Relaxed crystal structures

PBr4Cl3 (P21/m), relaxed in r2SCAN+D4:
{"group": "P2_1/m", "cell": {"a": 9.253, "b": 7.681, "c": 7.833, "beta": 113.02}, "sites": [["P", "2e", 0.1958, 0.25, 0.5183], ["Cl", "2e", 0.0713, 0.25, 0.6753], ["Cl", "4f", 0.331, 0.0427, 0.5845], ["Br", "2e", 0.036, 0.25, 0.2299], ["Br", "2e", 0.7935, 0.25, 0.8453], ["Br", "2e", 0.6022, 0.25, 1.019], ["Br", "2e", 0.4164, 0.25, 1.1793]]}

PI4Cl3 (P21/m), relaxed in r2SCAN+D4:
{"group": "P2_1/m", "cell": {"a": 10.041, "b": 7.917, "c": 8.847, "beta": 113.26}, "sites": [["P", "2e", 0.2112, 0.25, 0.5263], ["Cl", "2e", 0.1146, 0.25, 0.6864], ["Cl", "4f", 0.343, 0.0492, 0.5869], ["I", "2e", 0.0331, 0.25, 0.2274], ["I", "2e", 0.8288, 0.25, 0.8784], ["I", "2e", 0.5915, 0.25, 0.0278], ["I", "2e", 0.3845, 0.25, 0.1635]]}

PI3Cl2 (Pmmn), relaxed in r2SCAN+D4:
{"group": "Pmmn", "origin": 2, "cell": {"a": 8.493, "b": 9.574, "c": 5.632}, "sites": [["P", "2a", 0.25, 0.25, 0.0735], ["I", "2b", 0.25, 0.75, 0.6041], ["I", "4e", 0.25, 0.0282, 0.3016], ["Cl", "4f", 0.0638, 0.25, 0.8524]]}

PI5Cl3 (P-1), relaxed in r2SCAN+D4:
{"group": "P-1", "cell": {"a": 6.129, "b": 14.451, "c": 10.144, "alpha": 64.77, "beta": 66.48, "gamma": 89.44}, "sites": [["P", "2i", 0.4733, 0.1871, 0.4365], ["Cl", "2i", 0.7382, 0.1531, 0.5084], ["Cl", "2i", 0.341, 0.2963, 0.4989], ["Cl", "2i", 0.2101, 0.0585, 0.5901], ["I", "2i", 0.5838, 0.2255, 0.1441], ["I", "2i", 0.6783, 0.2593, 0.818], ["I", "2i", 0.3122, 0.4149, 0.7853], ["I", "2i", -0.0188, 0.5455, 0.7692], ["I", "2i", 0.195, 0.071, 0.9583]]}

PI4Cl3 (P-1), relaxed in r2SCAN+D4:
{"group": "P-1", "cell": {"a": 6.315, "b": 10.275, "c": 9.981, "alpha": 96.24, "beta": 86.4, "gamma": 85.34}, "sites": [["P", "2i", 0.1705, 0.719, 0.3389], ["Cl", "2i", 0.8892, 0.6758, 0.4221], ["Cl", "2i", 0.2487, 0.8652, 0.4727], ["Cl", "2i", 0.3746, 0.5638, 0.367], ["I", "2i", 0.148, 0.7128, 0.0722], ["I", "2i", 0.1003, 0.6631, 0.788], ["I", "2i", 0.6894, 0.8613, 0.7806], ["I", "2i", 0.3334, 0.0403, 0.7997]]}

PI4Cl3 (P21/m), relaxed in r2SCAN+D4:
{"group": "P2_1/m", "cell": {"a": 9.506, "b": 7.681, "c": 10.517, "beta": 112.95}, "sites": [["P", "2e", 0.2305, 0.25, 0.498], ["Cl", "2e", 0.0538, 0.25, 0.5598], ["Cl", "4f", 0.356, 0.0422, 0.5935], ["I", "2e", 0.1505, 0.25, 0.2305], ["I", "2e", 1.0595, 0.25, 0.937], ["I", "2e", 0.694, 0.25, 0.9291], ["I", "2e", 0.4123, 0.25, 0.9471]]}

PI4Cl3 (Cm), relaxed in r2SCAN+D4:
{"group": "Cm", "cell": {"a": 10.24, "b": 7.782, "c": 9.198, "beta": 116.24}, "sites": [["P", "2a", 0.2112, 0, 0.5263], ["Cl", "2a", 0.1435, 0, 0.7011], ["Cl", "4b", 0.3441, 0.2043, 0.5779], ["I", "2a", 0.0024, 0, 0.2351], ["I", "2a", 0.7724, 0, 0.9067], ["I", "2a", 0.5365, 0, 0.0461], ["I", "2a", 0.3195, 0, 0.1489]]}

(PBrCl3)(I3) (P21/m), relaxed in r2SCAN+D4:
{"group": "P2_1/m", "cell": {"a": 9.962, "b": 7.969, "c": 8.46, "beta": 115.13}, "sites": [["P", "2e", 0.1944, 0.25, 0.5161], ["Cl", "2e", 0.0794, 0.25, 0.6601], ["Cl", "4f", 0.3242, 0.0499, 0.5838], ["Br", "2e", 0.0431, 0.25, 0.2373], ["I", "2e", 0.8185, 0.25, 0.8515], ["I", "2e", 0.6115, 0.25, 0.0256], ["I", "2e", 0.4166, 0.25, 0.1939]]}

PI4Cl3 (P-1), relaxed in r2SCAN+D4:
{"group": "P-1", "cell": {"a": 6.205, "b": 15.477, "c": 9.684, "alpha": 52.71, "beta": 68.03, "gamma": 95.08}, "sites": [["P", "2i", 0.3073, 0.107, 0.6237], ["Cl", "2i", 0.4948, 0.058, 0.7733], ["Cl", "2i", 0.1561, 0.2044, 0.6685], ["Cl", "2i", -0.005, -0.0487, 0.81], ["I", "2i", 0.5136, 0.2037, 0.233], ["I", "2i", 0.6653, 0.2945, 0.8357], ["I", "2i", 0.3511, 0.4499, 0.7757], ["I", "2i", 0.0863, 0.5918, 0.6975]]}
